Relaxed structures: Pca21 Bi2MoO6(100) on P63/mmc MoSe2(0001)

1 cell of Bi2MoO6(100) on 10 of MoSe2(0001), with [001] along [1-100]; the film is strained by +4.8% and +2.3% in the plane and −0.9% along its normal. The learned potential PET-MAD placed the film on the substrate, for up to three pairs of terminations. DFT then relaxed up to 6 Å on each side of the interface, with the rest of the substrate held and the rest of the film rigid, and the same atoms of each slab alone.

The interface (28 Bi, 54 Mo, 84 O and 80 Se atoms), relaxed in r2SCAN+rVV10:
246
Lattice="0 5.733 0 -16.5498 0 0 0 0 60.48" pbc="T T F"
Se -14.89 0.955 7.234
Se -11.58 0.955 7.234
Se -8.27 0.955 7.234
Se -4.96 0.955 7.234
Se -1.65 0.955 7.234
Se -16.545 3.822 7.234
Se -13.235 3.822 7.234
Se -9.925 3.822 7.234
Se -6.615 3.822 7.234
Se -3.305 3.822 7.234
Mo -16.547 1.91 8.888
Mo -13.237 1.91 8.888
Mo -9.927 1.91 8.888
Mo -6.617 1.91 8.888
Mo -3.307 1.91 8.888
Mo -14.892 4.777 8.888
Mo -11.582 4.777 8.888
Mo -8.272 4.777 8.888
Mo -4.962 4.777 8.888
Mo -1.652 4.777 8.888
Se -14.892 0.954 10.537
Se -11.582 0.954 10.537
Se -8.273 0.954 10.537
Se -4.963 0.954 10.537
Se -1.653 0.954 10.537
Se -16.547 3.821 10.537
Se -13.237 3.821 10.537
Se -9.928 3.821 10.537
Se -6.617 3.821 10.537
Se -3.308 3.821 10.537
Se -13.24 1.911 13.822
Se -9.93 1.911 13.822
Se -6.62 1.911 13.822
Se -3.31 1.911 13.822
Se 0 1.911 13.822
Se -14.895 4.777 13.822
Se -11.585 4.777 13.822
Se -8.275 4.777 13.822
Se -4.965 4.777 13.822
Se -1.655 4.777 13.822
Mo -14.895 0.956 15.481
Mo -11.585 0.956 15.481
Mo -8.275 0.956 15.481
Mo -4.965 0.956 15.481
Mo -1.655 0.956 15.481
Mo -13.24 3.822 15.481
Mo -9.93 3.822 15.481
Mo -6.62 3.822 15.481
Mo -3.31 3.822 15.481
Mo 0 3.822 15.481
Se -13.24 1.911 17.141
Se -9.93 1.911 17.141
Se -6.62 1.911 17.141
Se -3.31 1.911 17.141
Se 0 1.911 17.141
Se -14.895 4.777 17.141
Se -11.585 4.777 17.141
Se -8.275 4.777 17.141
Se -4.965 4.777 17.141
Se -1.655 4.777 17.141
Se -14.895 0.956 20.385
Se -11.585 0.956 20.385
Se -8.275 0.956 20.385
Se -4.965 0.956 20.385
Se -1.655 0.956 20.385
Se -13.24 3.822 20.385
Se -9.93 3.822 20.385
Se -6.62 3.822 20.385
Se -3.31 3.822 20.385
Se 0 3.822 20.385
Mo -13.24 1.911 22.044
Mo -9.93 1.911 22.044
Mo -6.62 1.911 22.044
Mo -3.31 1.911 22.044
Mo 0 1.911 22.044
Mo -14.895 4.777 22.044
Mo -11.585 4.777 22.044
Mo -8.275 4.777 22.044
Mo -4.965 4.777 22.044
Mo -1.655 4.777 22.044
Se -14.895 0.956 23.704
Se -11.585 0.956 23.704
Se -8.275 0.956 23.704
Se -4.965 0.956 23.704
Se -1.655 0.956 23.704
Se -13.24 3.822 23.704
Se -9.93 3.822 23.704
Se -6.62 3.822 23.704
Se -3.31 3.822 23.704
Se 0 3.822 23.704
Se -9.905 1.921 26.938
Se -6.585 1.914 26.949
Se -11.573 4.785 26.944
Se -8.242 4.786 26.943
Se -16.532 1.92 26.99
Se -13.238 1.918 26.953
Se -3.268 1.919 26.975
Se -14.891 4.789 26.973
Se -4.923 4.78 26.961
Se -1.626 4.787 26.989
Mo -14.872 0.964 28.636
Mo -11.568 0.973 28.593
Mo -8.25 0.964 28.603
Mo -4.93 0.961 28.612
Mo -1.63 0.962 28.649
Mo -16.527 3.829 28.647
Mo -13.227 3.827 28.607
Mo -9.903 3.834 28.594
Mo -6.59 3.827 28.604
Mo -3.281 3.826 28.636
Se -9.917 1.926 30.239
Se -11.57 4.794 30.233
Se -16.521 1.916 30.306
Se -13.204 1.924 30.276
Se -6.586 1.912 30.251
Se -3.295 1.917 30.296
Se -14.861 4.782 30.289
Se -8.243 4.779 30.254
Se -4.946 4.787 30.275
Se -1.633 4.781 30.305
O -9.963 0.011 32.761
O -8.223 2.203 32.776
Bi -11.108 3.76 33.507
Mo -8.581 0.73 33.62
Bi -5.763 3.378 33.726
O -7.04 5.566 33.766
O -4.508 1.918 34.6
O -12.393 5.012 34.563
O -12.164 2.393 34.838
O -9.342 4.165 34.784
O -4.527 4.67 34.846
O -9.152 1.317 35.216
O -0.675 2.114 35.206
O -15.454 5.693 35.32
O -6.965 2.83 35.451
Bi -13.72 3.699 35.803
Bi -5.5 0.61 35.938
Mo -0.276 0.711 36.128
Bi -11.433 0.83 36.209
Mo -8.628 3.308 36.223
Bi -3.064 3.528 36.162
O -1.914 5.632 36.352
O -10.239 2.854 36.885
O -8.11 4.659 37.193
O -4.275 1.845 37.319
O -12.713 4.793 37.321
O -16.366 4.281 37.352
O -12.844 2.04 37.472
O -4.298 4.753 37.541
O -16.296 1.403 37.715
O -8.047 1.844 37.763
O -1.962 2.828 38.347
O -10.181 0.09 38.388
Bi -3.06 0.738 38.699
Bi -11.522 3.586 38.75
Mo -0.232 3.404 38.774
Mo -8.484 0.529 38.887
Bi -14.066 0.865 38.971
Bi -5.611 3.629 38.955
O -6.735 5.705 39.192
O -15.043 2.942 39.267
O -0.589 4.711 39.925
O -8.811 4.228 39.976
O -4.383 1.878 40.093
O -12.662 4.811 40.084
O -12.656 1.949 40.306
O -4.38 4.747 40.293
O -8.806 1.36 40.417
O -0.585 1.845 40.468
O -15.038 0.078 41.125
O -6.736 2.842 41.199
Bi -5.638 0.716 41.418
Bi -13.912 3.639 41.406
Mo -8.493 3.39 41.501
Mo -0.229 0.54 41.595
Bi -11.352 0.759 41.71
Bi -3.087 3.565 41.689
O -1.987 0.006 41.933
O -10.251 2.964 41.947
O -8.212 4.726 42.609
O -16.46 4.275 42.713
O -4.353 1.888 42.812
O -12.621 4.828 42.802
O -12.62 1.961 43.012
O -4.354 4.753 43.001
O -16.459 1.405 43.101
O -8.211 1.86 43.204
O -10.252 0.105 43.866
O -1.989 2.875 43.877
Bi -3.09 0.695 44.124
Bi -11.363 3.619 44.109
Mo -0.231 3.407 44.218
Mo -8.493 0.524 44.312
Bi -13.906 0.769 44.411
Bi -5.636 3.583 44.394
O -6.735 5.705 44.615
O -15.043 2.942 44.69
O -0.589 4.711 45.348
O -8.811 4.228 45.398
O -4.383 1.878 45.516
O -12.662 4.811 45.507
O -12.656 1.949 45.729
O -4.38 4.747 45.716
O -8.806 1.36 45.84
O -0.585 1.845 45.891
O -15.038 0.078 46.548
O -6.736 2.842 46.622
Bi -5.638 0.716 46.841
Bi -13.912 3.639 46.828
Mo -8.493 3.39 46.924
Mo -0.212 0.523 47.02
Bi -11.508 0.691 47.12
Bi -3.058 3.581 47.121
O -10.163 2.925 47.452
O -1.966 5.691 47.46
O -16.321 4.221 48.036
O -8.06 4.656 48.1
O -4.282 1.843 48.229
O -12.748 4.859 48.288
O -16.363 1.364 48.483
O -12.72 1.92 48.5
O -4.282 4.68 48.509
O -8.077 1.708 48.673
O -10.235 5.68 48.948
O -1.879 2.739 49.422
Bi -3.048 0.634 49.583
Mo -0.21 3.507 49.613
Mo -8.643 0.408 49.669
Bi -11.416 3.728 49.673
Bi -5.538 3.431 49.897
Bi -13.786 0.94 50.061
O -15.286 2.813 50.372
O -7.006 5.629 50.457
O -0.569 4.887 50.574
O -9.259 4.274 50.812
O -4.551 1.728 50.904
O -9.424 1.33 51.044
O -12.178 5.28 50.986
O -12.423 2.168 51.319
O -4.543 4.693 51.268
O -7.055 2.669 51.994
Bi -5.736 0.464 52.112
Bi -11.121 0.873 52.324
Mo -8.556 3.588 52.334
O -9.848 2.782 53.231
O -8.093 4.982 53.248

The strained slab of Pca21 Bi2MoO6(100) alone (28 Bi, 14 Mo and 84 O atoms), relaxed in r2SCAN+rVV10:
126
Lattice="0 5.733 0 -16.5498 0 0 0 0 34.56" pbc="T T F"
O -8.085 2.119 6.994
O -9.847 5.649 6.972
Mo -8.556 0.714 7.885
Bi -11.116 3.777 7.861
Bi -5.762 3.364 8.086
O -7.054 5.522 8.212
O -12.38 5.043 8.915
O -4.536 1.886 8.96
O -9.387 4.176 9.13
O -12.161 2.417 9.197
O -4.554 4.639 9.254
O -9.261 1.374 9.411
O -0.665 2.103 9.602
O -15.425 5.706 9.707
O -7.004 2.771 9.756
Bi -13.716 3.713 10.178
Bi -5.528 0.597 10.309
Mo -0.264 0.697 10.516
Bi -11.423 0.844 10.55
Mo -8.642 3.295 10.543
Bi -3.06 3.517 10.551
O -1.905 5.616 10.725
O -10.227 2.829 11.248
O -8.093 4.629 11.514
O -4.278 1.839 11.691
O -16.358 4.267 11.712
O -12.706 4.802 11.687
O -12.853 2.057 11.824
O -4.289 4.743 11.927
O -16.302 1.384 12.109
O -8.053 1.81 12.083
O -10.166 0.068 12.74
O -1.959 2.828 12.709
Bi -3.061 0.718 13.06
Mo -0.23 3.399 13.14
Bi -11.518 3.588 13.108
Mo -8.479 0.525 13.247
Bi -14.059 0.867 13.326
Bi -5.604 3.61 13.323
O -15.039 2.941 13.628
O -6.731 5.704 13.553
O -8.807 4.227 14.337
O -0.585 4.71 14.287
O -12.658 4.811 14.446
O -4.379 1.877 14.455
O -12.652 1.948 14.668
O -4.376 4.746 14.655
O -8.802 1.359 14.778
O -0.582 1.845 14.829
O -15.034 0.077 15.486
O -6.732 2.841 15.561
Bi -5.635 0.716 15.78
Bi -13.908 3.638 15.767
Mo -8.49 3.389 15.862
Mo -0.225 0.539 15.956
Bi -11.348 0.758 16.072
Bi -3.084 3.564 16.051
O -1.983 0.005 16.295
O -10.248 2.963 16.308
O -8.208 4.725 16.971
O -16.456 4.274 17.075
O -4.35 1.887 17.174
O -12.618 4.827 17.164
O -12.616 1.96 17.373
O -4.35 4.752 17.362
O -16.455 1.403 17.463
O -8.207 1.859 17.566
O -10.248 0.104 18.227
O -1.985 2.874 18.238
Bi -3.086 0.694 18.485
Bi -11.359 3.618 18.47
Mo -0.227 3.406 18.58
Mo -8.489 0.523 18.674
Bi -13.902 0.768 18.772
Bi -5.632 3.582 18.756
O -6.731 5.704 18.976
O -15.039 2.941 19.051
O -0.585 4.71 19.709
O -8.807 4.227 19.76
O -4.379 1.877 19.878
O -12.658 4.811 19.869
O -12.652 1.948 20.09
O -4.376 4.746 20.078
O -8.802 1.359 20.201
O -0.582 1.845 20.252
O -15.034 0.077 20.909
O -6.732 2.841 20.984
Bi -5.635 0.716 21.202
Bi -13.908 3.638 21.19
Mo -8.49 3.389 21.285
Mo -0.208 0.522 21.382
Bi -11.505 0.69 21.482
Bi -3.055 3.58 21.483
O -10.159 2.924 21.814
O -1.962 5.69 21.821
O -16.317 4.22 22.398
O -8.056 4.655 22.462
O -4.279 1.842 22.591
O -12.744 4.858 22.649
O -16.359 1.363 22.845
O -12.716 1.919 22.862
O -4.279 4.679 22.871
O -8.073 1.707 23.035
O -10.231 5.679 23.309
O -1.876 2.738 23.783
Bi -3.044 0.633 23.944
Mo -8.639 0.407 24.031
Mo -0.207 3.506 23.975
Bi -11.412 3.727 24.035
Bi -5.534 3.43 24.258
Bi -13.782 0.939 24.422
O -15.282 2.812 24.733
O -7.002 5.628 24.819
O -0.565 4.886 24.935
O -9.256 4.273 25.174
O -4.547 1.727 25.266
O -12.175 5.279 25.347
O -9.42 1.329 25.406
O -4.539 4.692 25.629
O -12.419 2.167 25.681
O -7.051 2.668 26.355
Bi -5.732 0.463 26.474
Bi -11.117 0.872 26.686
Mo -8.552 3.587 26.696
O -9.844 2.781 27.593
O -8.089 4.981 27.61
